Relaxed structures from a DFT study of O at the asymmetric 82° grain boundary (-1 3 -2)/(-1 0 1) in C54 TiSi2

They can include metastable forms and reference structures, such as a clean host or a free molecule. Learned potentials proposed many of the starting structures, and made any amorphous part.

A form of the boundary (O8Si120Ti60), relaxed in r2SCAN:
188
Lattice="8.2465 0 -0.0097 0.0123 9.7648 0.0015 2.3039 1.7387 32.3354" pbc="T T T"
Si 5.51 6.389 0.487
Ti 8.257 6.402 0.527
Si 3.462 8.823 0.504
Ti 6.189 8.843 0.54
Si 2.749 6.411 0.56
Si 0.679 8.859 0.554
Si 3.455 2.066 1.523
Si 1.408 4.505 1.514
Si 0.693 2.095 1.567
Ti 6.198 2.096 1.551
Ti 4.141 4.516 1.554
Si 6.86 4.55 1.554
Si 1.424 7.551 2.545
Si 7.585 0.225 2.561
Si 4.802 0.266 2.627
Ti 4.14 7.563 2.609
Si 6.869 7.578 2.623
Ti 2.075 0.244 2.653
Si 7.615 3.21 3.519
Si 5.523 5.597 3.529
Ti 2.122 3.238 3.635
Si 2.76 5.688 3.624
Ti 8.269 5.68 3.598
Si 4.822 3.224 3.663
Ti 8.305 8.747 4.636
Ti 6.236 1.409 4.694
Si 5.449 8.805 4.667
Si 3.505 1.375 4.753
Si 0.688 1.456 4.751
Si 2.753 8.772 4.782
Si 6.704 6.904 5.292
Si 1.464 6.744 5.443
Si 0.639 4.29 5.562
Si 3.608 4.345 5.596
Ti 4.111 6.893 5.763
Ti 6.239 4.489 5.873
Si 7.626 2.49 6.73
Ti 2.119 2.62 6.842
Si 1.514 9.855 6.789
Si 6.803 9.976 6.825
Si 4.813 2.534 6.922
Ti 4.167 9.751 6.893
Si 8.093 7.98 7.017
Si 2.019 5.367 7.331
O 4.357 7.744 7.605
O 6.74 5.258 7.67
Ti 6.279 3.778 8.818
Ti 8.09 6.098 8.802
Si 3.721 6.707 8.826
Ti 6.244 8.493 8.834
Si 2.664 0.857 8.857
Si 5.593 1.186 8.91
Ti 8.258 1.291 8.875
Si 3.536 3.435 8.858
O 4.294 4.977 8.899
Si 0.821 3.733 8.971
Si 0.894 8.59 9.07
O 5.299 6.942 9.627
Ti 2.195 2.55 10.878
Si 4.958 2.54 10.938
Ti 2.209 7.42 10.933
Si 6.981 9.817 10.95
Ti 4.182 9.933 10.902
Si 7.613 2.516 10.984
Si 1.459 5.018 10.952
Ti 4.259 4.97 10.99
Si 7.04 4.974 10.988
Si 7.712 7.41 11.004
Si 1.465 9.887 11.03
Si 4.818 7.515 11.205
Si 3.504 1.384 13.034
Ti 6.29 1.403 13.034
Si 2.891 3.812 13.032
Ti 8.343 3.852 13.016
Ti 6.287 6.296 13.043
Si 9.06 1.412 13.069
Si 5.544 3.846 13.07
Si 3.485 6.249 13.074
Si 9.089 6.281 13.059
Si 2.898 8.711 13.054
Ti 8.363 8.725 13.054
Si 5.634 8.761 13.128
Si 1.441 2.674 15.131
Ti 4.217 2.675 15.118
Si 7.005 2.67 15.13
Ti 2.167 5.108 15.129
Si 4.952 5.111 15.136
Si 7.627 5.108 15.129
Si 1.447 7.554 15.134
Ti 4.232 7.558 15.125
Si 7.029 7.555 15.138
Ti 2.178 10 15.122
Si 4.941 10.007 15.145
Si 7.64 10.001 15.136
Si 2.885 1.508 17.202
Si 5.583 1.501 17.192
Ti 8.346 1.509 17.216
Si 3.495 3.953 17.2
Ti 6.292 3.951 17.213
Si 9.077 3.954 17.203
Si 2.897 6.4 17.209
Si 5.572 6.398 17.202
Ti 8.358 6.4 17.209
Si 3.52 8.838 17.208
Ti 6.308 8.833 17.22
Si 9.084 8.835 17.207
Si 4.891 2.748 19.21
Ti 2.161 2.784 19.284
Si 7.627 2.798 19.283
Si 1.435 5.227 19.279
Ti 4.237 5.213 19.295
Si 7.04 5.259 19.264
Ti 2.182 7.656 19.322
Si 4.98 7.662 19.268
Si 7.633 7.697 19.306
Si 1.464 10.096 19.269
Ti 4.235 10.106 19.304
Si 7.021 10.125 19.304
Si 5.706 3.993 21.133
Si 9.059 1.622 21.308
Si 2.813 4.098 21.334
Ti 6.266 6.538 21.348
Ti 6.342 1.576 21.436
Si 3.544 1.691 21.388
Ti 8.315 4.089 21.405
Si 3.484 6.535 21.35
Si 9.065 6.49 21.385
Si 2.911 8.992 21.354
Si 5.567 8.968 21.4
Ti 8.33 8.959 21.46
O 5.226 4.566 22.711
Si 9.631 2.919 23.268
O 6.231 6.531 23.439
Si 9.704 7.776 23.367
Si 4.931 10.322 23.427
Ti 4.28 3.015 23.504
Si 6.804 4.801 23.512
Ti 2.435 5.41 23.536
Ti 4.245 7.73 23.52
Si 6.989 8.073 23.48
Ti 2.267 10.217 23.463
Si 7.86 10.652 23.481
O 6.168 3.765 24.732
O 3.784 6.25 24.668
Si 8.506 6.141 25.006
Si 2.431 3.528 25.321
Ti 6.357 1.757 25.445
Si 5.712 8.974 25.416
Si 3.722 1.532 25.513
Si 9.011 1.653 25.549
Ti 8.406 8.889 25.496
Si 2.899 9.018 25.608
Ti 4.285 7.02 26.465
Ti 6.413 4.616 26.575
Si 6.917 7.164 26.741
Si 9.885 7.219 26.776
Si 9.061 4.765 26.894
Si 3.82 4.604 27.046
Si 7.772 2.736 27.556
Ti 4.288 10.099 27.644
Si 7.02 10.134 27.585
Si 9.836 10.052 27.587
Si 5.076 2.703 27.671
Ti 2.219 2.761 27.702
Ti 2.255 5.828 28.74
Si 7.764 5.821 28.713
Si 5.703 8.284 28.675
Ti 8.403 8.271 28.703
Si 5.002 5.911 28.809
Si 2.91 8.298 28.818
Si 3.655 3.931 29.715
Ti 6.384 3.945 29.729
Si 5.723 11.242 29.711
Ti 8.449 11.265 29.684
Si 9.1 3.957 29.793
Si 2.94 11.283 29.777
Si 3.664 6.958 30.783
Ti 6.384 6.993 30.784
Si 9.117 7.003 30.824
Ti 4.327 9.413 30.787
Si 7.07 9.443 30.814
Si 9.832 9.414 30.771
Si 9.846 2.65 31.784
Ti 4.336 2.666 31.798
Si 7.063 2.686 31.834
Si 7.776 5.098 31.778
Ti 10.514 5.106 31.801
Si 5.014 5.119 31.851

A form of the boundary (O8Si120Ti60), relaxed in r2SCAN:
188
Lattice="8.2465 0 -0.0034 0.0123 9.7648 0.0016 2.0835 1.1289 32.2502" pbc="T T T"
Si 5.521 6.379 0.491
Ti 8.262 6.399 0.513
Si 3.463 8.822 0.501
Ti 6.195 8.832 0.526
Si 2.741 6.409 0.554
Si 0.683 8.852 0.552
Si 3.457 2.071 1.509
Ti 6.204 2.098 1.548
Si 1.399 4.523 1.531
Si 0.695 2.097 1.577
Ti 4.139 4.534 1.568
Si 6.871 4.56 1.58
Si 7.591 0.21 2.541
Ti 2.078 0.221 2.625
Si 4.804 0.242 2.594
Si 1.406 7.532 2.555
Ti 4.137 7.54 2.61
Si 6.871 7.56 2.62
Ti 2.109 3.241 3.612
Si 4.862 3.223 3.613
Si 7.607 3.239 3.56
Si 5.538 5.646 3.622
Si 2.72 5.721 3.677
Ti 8.271 5.706 3.708
Si 3.504 1.36 4.614
Ti 6.228 1.393 4.644
Si 5.482 8.742 4.624
Ti 8.283 8.722 4.621
Si 0.681 1.426 4.685
Si 2.728 8.711 4.769
Si 3.619 4.264 5.447
Si 6.746 6.946 5.541
Si 0.627 4.234 5.637
Si 1.41 6.692 5.724
Ti 6.239 4.452 5.871
Ti 4.129 6.882 5.883
Si 1.511 9.884 6.678
Ti 4.163 9.862 6.724
Si 6.748 9.939 6.739
Si 7.631 2.453 6.771
Ti 2.18 2.565 6.766
Si 4.822 2.543 6.924
Si 8.177 8.161 7.241
Si 2.229 5.024 7.479
O 3.783 5.801 7.668
O 4.216 8.091 7.655
O 6.347 5.321 7.945
Ti 6.055 8.372 8.721
Si 2.632 0.947 8.793
Ti 8.249 1.023 8.809
Ti 8.394 6.004 8.786
Si 5.574 1.056 8.865
Si 0.743 3.503 8.911
Ti 6.321 3.507 8.861
Si 4.961 5.72 8.878
Si 3.095 8.377 8.888
Si 3.547 3.344 8.969
O 1.906 7.245 8.956
Si 4.802 7.148 10.825
Si 7.444 7.152 10.844
Ti 4.093 9.608 10.847
Si 6.953 9.566 10.842
Ti 2.111 2.284 10.91
Si 4.907 2.257 10.938
Si 7.58 2.254 10.934
Si 1.419 4.713 10.942
Ti 2.012 7.142 10.939
Si 1.282 9.643 10.928
Ti 4.165 4.669 11.01
Si 6.957 4.719 10.97
Si 3.417 1.079 13.002
Ti 6.218 1.085 12.977
Si 9.003 1.098 13.011
Si 2.806 3.525 13.031
Si 5.483 3.533 13.041
Ti 8.267 3.547 13.002
Si 3.394 5.97 13.044
Ti 6.165 6 12.974
Si 8.946 5.987 13.028
Si 2.793 8.415 13.005
Si 5.443 8.438 12.984
Ti 8.231 8.419 12.965
Si 1.347 2.373 15.101
Ti 4.131 2.368 15.094
Si 6.913 2.358 15.086
Ti 2.066 4.814 15.093
Si 4.844 4.811 15.098
Si 7.528 4.803 15.086
Si 6.909 7.248 15.069
Si 1.353 7.261 15.083
Ti 4.135 7.265 15.079
Ti 2.085 9.702 15.085
Si 4.872 9.699 15.081
Si 7.549 9.683 15.074
Si 2.78 1.216 17.177
Si 5.457 1.2 17.17
Ti 8.244 1.197 17.166
Ti 6.194 3.634 17.172
Si 8.975 3.639 17.168
Si 3.419 3.651 17.182
Si 2.8 6.096 17.165
Si 5.485 6.088 17.153
Ti 8.263 6.085 17.157
Si 3.416 8.541 17.165
Ti 6.198 8.531 17.157
Si 8.981 8.526 17.15
Si 7.536 2.484 19.246
Si 1.383 4.912 19.222
Si 6.935 4.929 19.207
Ti 2.062 7.352 19.249
Si 4.846 7.366 19.21
Si 7.522 7.374 19.22
Si 1.325 9.801 19.24
Si 6.912 9.82 19.249
Ti 2.098 2.48 19.286
Si 4.886 2.461 19.266
Ti 4.164 4.899 19.277
Ti 4.111 9.815 19.274
Ti 6.164 6.23 21.241
Si 9.046 1.256 21.323
Ti 8.317 3.757 21.312
Si 3.372 6.18 21.281
Si 8.91 6.186 21.309
Si 2.748 8.645 21.317
Si 5.422 8.642 21.312
Ti 8.218 8.615 21.341
Si 3.375 1.333 21.409
Ti 6.236 1.291 21.404
Si 2.885 3.747 21.407
Si 5.527 3.751 21.426
O 8.423 3.654 23.295
Si 9.585 7.396 23.34
Si 6.782 7.555 23.282
Si 7.234 2.522 23.363
Si 5.367 5.179 23.373
Ti 4.007 7.392 23.39
Si 4.754 9.843 23.386
Ti 2.08 9.876 23.442
Ti 4.273 2.527 23.53
Ti 1.935 4.895 23.465
Si 7.697 9.953 23.458
O 3.982 5.578 24.306
O 6.113 2.808 24.596
O 6.546 5.098 24.582
Si 8.1 5.875 24.771
Si 2.152 2.738 25.01
Si 5.507 8.356 25.327
Si 3.581 0.96 25.512
Ti 6.166 1.038 25.527
Ti 8.149 8.334 25.485
Si 2.698 8.446 25.48
Si 8.818 1.015 25.573
Ti 6.2 4.017 26.368
Ti 4.089 6.447 26.38
Si 8.919 4.208 26.527
Si 9.702 6.665 26.614
Si 3.583 3.953 26.709
Si 6.709 6.635 26.804
Si 7.601 2.188 27.482
Ti 2.046 2.177 27.629
Si 4.847 2.157 27.627
Ti 4.101 9.506 27.607
Si 6.824 9.539 27.637
Si 9.647 9.473 27.566
Ti 2.058 5.193 28.543
Si 7.609 5.178 28.574
Si 4.791 5.253 28.629
Si 5.467 7.676 28.638
Ti 8.22 7.658 28.639
Si 2.722 7.661 28.691
Si 3.458 3.339 29.631
Ti 6.192 3.359 29.64
Ti 8.251 10.678 29.626
Si 8.923 3.367 29.696
Si 2.738 10.689 29.709
Si 5.525 10.658 29.657
Si 3.458 6.339 30.671
Ti 6.19 6.365 30.683
Si 8.93 6.376 30.719
Ti 4.125 8.801 30.703
Si 6.872 8.828 30.742
Si 9.634 8.803 30.673
Si 9.646 2.047 31.698
Ti 4.134 2.067 31.725
Ti 2.067 4.5 31.738
Si 7.587 4.49 31.697
Si 6.865 2.077 31.75
Si 4.808 4.52 31.759

A form of the boundary (O8Si120Ti60), relaxed in r2SCAN:
188
Lattice="8.2465 0 0.0069 0.0123 9.7648 0.0027 1.9395 1.4505 32.3836" pbc="T T T"
Si 5.518 6.385 0.488
Ti 8.259 6.402 0.528
Si 3.462 8.823 0.501
Ti 6.191 8.841 0.539
Si 2.749 6.411 0.559
Si 0.68 8.859 0.556
Si 3.445 2.074 1.528
Si 1.405 4.504 1.514
Si 0.682 2.1 1.574
Ti 6.194 2.095 1.552
Ti 4.146 4.515 1.551
Si 6.866 4.546 1.562
Si 1.427 7.555 2.549
Ti 2.067 0.246 2.647
Si 7.582 0.223 2.57
Si 4.788 0.268 2.614
Ti 4.144 7.559 2.598
Si 6.877 7.569 2.622
Si 7.609 3.205 3.537
Si 5.52 5.598 3.542
Ti 2.102 3.25 3.649
Si 2.757 5.697 3.613
Ti 8.285 5.684 3.612
Si 4.816 3.223 3.66
Si 5.477 8.786 4.615
Si 3.476 1.38 4.728
Ti 6.22 1.398 4.706
Ti 8.305 8.735 4.652
Si 0.68 1.447 4.782
Si 2.74 8.771 4.777
Si 6.722 6.878 5.309
Si 1.505 6.739 5.496
Si 0.595 4.304 5.574
Si 3.6 4.363 5.589
Ti 4.147 6.892 5.672
Ti 6.206 4.479 5.915
Si 7.609 2.45 6.752
Ti 2.079 2.682 6.799
Ti 4.158 9.772 6.818
Si 1.486 9.861 6.841
Si 6.839 9.922 6.832
Si 4.763 2.534 6.92
Si 8.087 7.874 7.028
Si 2.106 5.338 7.5
O 4.535 7.793 7.507
O 6.58 5.174 7.756
Si 3.571 6.889 8.539
Si 2.68 1.117 8.77
Ti 6.221 3.629 8.835
Ti 8.001 5.985 8.817
Ti 6.101 8.382 8.815
Si 5.486 1.095 8.877
Ti 8.185 1.175 8.899
Si 3.463 3.508 8.906
Si 0.701 3.604 9.016
Si 8.769 8.482 9.199
O 2.918 8.088 9.432
O 4.789 6.442 9.603
Ti 3.966 9.678 10.802
Ti 2.054 2.435 10.928
Si 4.81 2.374 10.974
Si 7.485 2.379 11.012
Ti 4.136 4.835 10.954
Si 6.91 4.8 11.008
Si 1.378 4.927 10.955
Si 7.423 7.265 11.002
Ti 1.943 7.386 11.035
Si 6.827 9.719 10.963
Si 1.212 9.829 11.09
Si 4.901 7.328 11.183
Si 3.364 1.226 13.019
Si 2.751 3.695 13.042
Ti 8.202 3.71 13.043
Si 3.343 6.134 13.04
Ti 6.135 1.25 13.061
Si 8.899 1.276 13.129
Si 5.402 3.688 13.073
Ti 6.139 6.14 13.061
Si 8.917 6.14 13.1
Si 2.729 8.581 13.082
Ti 8.184 8.583 13.07
Si 5.454 8.61 13.207
Ti 4.071 2.53 15.128
Si 6.861 2.531 15.149
Ti 2.026 4.972 15.144
Ti 4.072 7.413 15.14
Ti 2.027 9.861 15.149
Si 1.301 2.541 15.16
Si 4.805 4.968 15.153
Si 7.489 4.961 15.153
Si 1.297 7.414 15.152
Si 6.873 7.41 15.165
Si 4.778 9.86 15.18
Si 7.482 9.851 15.163
Si 2.743 1.373 17.219
Si 5.448 1.364 17.202
Ti 8.198 1.363 17.233
Si 3.352 3.814 17.216
Ti 6.153 3.811 17.242
Si 8.928 3.81 17.229
Si 2.736 6.263 17.228
Si 5.42 6.256 17.229
Ti 8.199 6.252 17.237
Si 3.364 8.693 17.233
Si 8.924 8.683 17.222
Ti 6.154 8.694 17.254
Si 4.771 2.615 19.174
Ti 2.041 2.641 19.312
Si 7.496 2.643 19.3
Si 1.309 5.084 19.281
Ti 4.087 5.084 19.32
Si 6.882 5.09 19.341
Ti 2.023 7.514 19.339
Si 4.823 7.536 19.309
Si 7.474 7.529 19.34
Si 1.327 9.948 19.253
Ti 4.09 9.974 19.321
Si 6.861 9.998 19.363
Si 5.325 3.897 21.199
Si 9.014 1.395 21.291
Ti 8.282 3.839 21.347
Si 3.399 1.505 21.418
Si 2.803 3.959 21.379
Si 8.848 6.297 21.427
Si 3.316 6.425 21.374
Ti 6.089 6.389 21.428
Si 2.74 8.845 21.369
Si 5.415 8.85 21.407
Ti 8.171 8.79 21.454
Ti 6.259 1.547 21.58
O 5.437 4.782 22.779
O 7.308 3.136 22.949
Si 1.456 2.743 23.183
Si 9.524 7.621 23.366
Ti 4.004 7.596 23.547
Si 6.762 7.716 23.475
Ti 2.04 10.049 23.482
Si 4.739 10.129 23.504
Ti 4.124 2.842 23.566
Ti 2.224 5.239 23.565
Si 7.545 10.107 23.612
Si 6.655 4.336 23.843
O 3.645 6.05 24.626
O 5.69 3.431 24.874
Si 8.119 5.886 24.882
Si 2.138 3.351 25.353
Si 3.387 1.302 25.55
Si 8.739 1.363 25.54
Si 5.463 8.69 25.462
Ti 6.067 1.452 25.563
Ti 8.147 8.542 25.583
Si 2.616 8.774 25.629
Ti 4.019 6.745 26.467
Ti 6.078 4.332 26.709
Si 6.626 6.861 26.792
Si 9.63 6.921 26.807
Si 8.721 4.485 26.886
Si 3.503 4.347 27.072
Si 7.485 2.454 27.604
Si 9.546 9.777 27.599
Ti 1.92 2.489 27.73
Ti 4.005 9.826 27.676
Si 6.749 9.845 27.654
Si 4.748 2.438 27.767
Si 5.409 8.001 28.722
Ti 8.123 7.974 28.733
Ti 1.94 5.54 28.769
Si 7.469 5.527 28.769
Si 4.705 5.626 28.84
Si 2.617 8.02 28.844
Ti 8.158 10.978 29.735
Si 3.348 3.655 29.76
Ti 6.081 3.665 29.784
Si 8.798 3.67 29.832
Si 2.643 11.002 29.812
Si 5.437 10.956 29.768
Si 3.36 6.678 30.82
Ti 6.079 6.709 30.831
Ti 4.031 9.13 30.83
Si 9.543 9.124 30.807
Si 8.82 6.72 30.868
Si 6.78 9.15 30.854
Ti 4.034 2.383 31.843
Si 9.545 2.365 31.826
Si 7.476 4.813 31.822
Si 6.763 2.401 31.881
Ti 1.966 4.822 31.853
Si 4.707 4.839 31.894

A form of the boundary (O8Si120Ti60), relaxed in r2SCAN:
188
Lattice="8.2465 0 0.0068 0.0123 9.7648 0.002 2.2082 0.8516 32.1438" pbc="T T T"
Si 2.748 6.401 0.53
Si 5.528 6.365 0.478
Ti 8.266 6.385 0.501
Si 0.689 8.84 0.532
Si 3.467 8.817 0.48
Ti 6.195 8.822 0.511
Si 3.449 2.09 1.538
Si 1.4 4.527 1.548
Si 0.678 2.117 1.605
Ti 6.188 2.11 1.576
Ti 4.137 4.544 1.591
Si 6.867 4.565 1.597
Si 7.588 0.208 2.523
Si 1.434 7.513 2.518
Ti 2.068 0.215 2.601
Si 4.791 0.232 2.594
Ti 4.165 7.527 2.571
Si 6.884 7.546 2.596
Ti 2.083 3.263 3.642
Si 7.582 3.277 3.613
Si 4.809 3.284 3.699
Si 2.755 5.718 3.674
Si 5.55 5.669 3.665
Ti 8.283 5.723 3.707
Si 3.481 1.37 4.597
Ti 6.201 1.386 4.613
Si 5.553 8.666 4.597
Ti 8.309 8.692 4.584
Si 0.654 1.426 4.656
Si 2.775 8.674 4.694
Si 3.467 4.37 5.663
Si 1.529 6.744 5.682
Si 6.843 6.903 5.703
Si 0.652 4.426 5.81
Ti 4.173 6.833 5.844
Ti 6.19 4.466 5.899
Si 1.563 9.89 6.546
Ti 4.166 9.771 6.638
Si 6.777 9.881 6.648
Si 7.615 2.417 6.708
Ti 2.086 2.535 6.807
Si 4.791 2.484 6.832
Si 8.349 8.236 7.22
O 4.306 7.981 7.583
Ti 2.067 5.403 7.889
Si 7.649 5.281 8.03
Si 4.733 5.215 8.058
Ti 6.113 8.14 8.618
Si 2.689 0.831 8.733
Ti 8.265 0.888 8.729
Si 5.552 0.885 8.8
Si 3.495 3.321 8.82
Ti 6.253 3.25 8.83
Si 0.658 3.41 8.902
O 2.242 7.065 8.906
Si 3.295 8.317 8.879
O 7.508 6.639 9.143
O 4.984 6.347 9.344
Ti 2.14 2.188 10.837
Si 6.969 9.345 10.777
Si 1.367 9.507 10.825
Ti 4.157 9.511 10.844
Si 7.607 2.027 10.892
Si 4.927 2.162 10.881
Si 1.452 4.636 10.914
Ti 4.222 4.617 10.853
Si 7.789 6.646 10.857
Ti 2.151 7.044 10.939
Si 6.893 4.357 10.961
Si 4.857 7.103 10.97
Ti 6.273 0.931 12.919
Si 9.064 0.932 12.949
Ti 8.338 3.379 12.942
Ti 6.27 5.848 12.891
Ti 8.321 8.236 12.858
Si 3.474 0.97 12.965
Si 2.883 3.412 12.957
Si 5.528 3.388 12.983
Si 3.468 5.83 12.976
Si 2.865 8.311 12.978
Si 5.573 8.299 13.004
Si 9.076 5.82 13.058
Si 1.426 2.235 15.03
Ti 4.199 2.241 15.044
Si 6.982 2.207 15.02
Si 7.606 4.647 15.03
Ti 2.166 4.673 15.046
Si 4.938 4.677 15.034
Ti 4.218 7.126 15.037
Si 7.005 7.098 15.008
Si 7.634 9.527 14.998
Ti 2.167 9.574 15.047
Si 4.941 9.569 15.035
Si 1.439 7.129 15.054
Ti 8.327 1.049 17.095
Si 2.86 1.096 17.144
Si 5.552 1.054 17.106
Si 3.489 3.525 17.133
Ti 6.276 3.497 17.105
Si 9.054 3.494 17.088
Si 5.556 5.946 17.108
Ti 8.328 5.95 17.096
Si 2.888 5.976 17.112
Si 3.511 8.416 17.122
Ti 6.295 8.382 17.097
Si 9.067 8.388 17.112
Si 4.921 2.324 19.138
Si 1.418 4.803 19.084
Si 7.629 2.312 19.164
Si 7.025 4.793 19.165
Ti 2.156 7.244 19.2
Si 4.966 7.235 19.159
Si 7.611 7.211 19.185
Si 1.43 9.691 19.193
Ti 4.221 9.692 19.223
Si 7.02 9.653 19.177
Ti 2.173 2.387 19.283
Ti 4.223 4.775 19.251
Si 5.636 3.52 21.172
Ti 8.342 3.579 21.203
Si 9.042 5.987 21.228
Si 3.6 6.266 21.181
Si 2.887 8.596 21.25
Ti 6.336 1.112 21.298
Si 9.126 1.116 21.317
Si 2.705 3.977 21.284
Ti 6.272 6.006 21.288
Ti 8.354 8.435 21.305
Si 5.567 8.461 21.261
Si 3.525 1.278 21.364
O 5.51 4.276 22.797
O 2.986 3.984 22.998
O 8.252 3.558 23.236
Si 9.835 7.213 23.24
Si 7.199 2.306 23.263
Si 6.999 7.302 23.322
Ti 4.241 7.373 23.312
Si 4.941 9.738 23.342
Ti 2.229 9.735 23.412
Si 7.805 9.792 23.409
Ti 4.381 2.483 23.524
Si 2.845 5.342 24.111
Si 5.761 5.408 24.084
Ti 8.426 5.22 24.252
O 6.188 2.642 24.559
Si 2.145 2.387 24.922
Si 5.702 8.139 25.31
Ti 8.408 8.088 25.335
Si 2.879 8.206 25.434
Si 3.717 0.742 25.494
Ti 6.327 0.852 25.503
Si 8.931 0.733 25.596
Ti 4.304 6.157 26.243
Ti 6.32 3.79 26.298
Si 9.842 6.197 26.332
Si 3.651 3.72 26.439
Si 8.965 3.879 26.46
Si 7.027 6.253 26.479
Si 7.719 1.949 27.448
Si 4.941 1.957 27.545
Ti 4.293 9.237 27.528
Si 9.84 9.197 27.486
Si 7.013 9.253 27.545
Ti 2.185 1.931 27.558
Ti 2.21 4.9 28.434
Si 5.685 7.339 28.443
Si 7.738 4.905 28.468
Si 4.943 4.954 28.477
Si 2.912 7.346 28.528
Ti 8.411 7.36 28.5
Si 3.61 3.077 29.546
Si 5.703 10.391 29.548
Ti 8.425 10.408 29.541
Ti 6.329 3.096 29.571
Si 9.06 3.11 29.624
Si 2.905 10.415 29.619
Si 3.626 6.058 30.544
Si 9.815 8.506 30.537
Ti 6.357 6.079 30.551
Si 9.094 6.096 30.594
Ti 4.306 8.513 30.566
Si 7.045 8.533 30.603
Ti 4.299 1.801 31.631
Si 9.804 1.783 31.61
Ti 2.228 4.238 31.641
Si 7.746 4.222 31.612
Si 7.026 1.806 31.662
Si 4.965 4.258 31.664
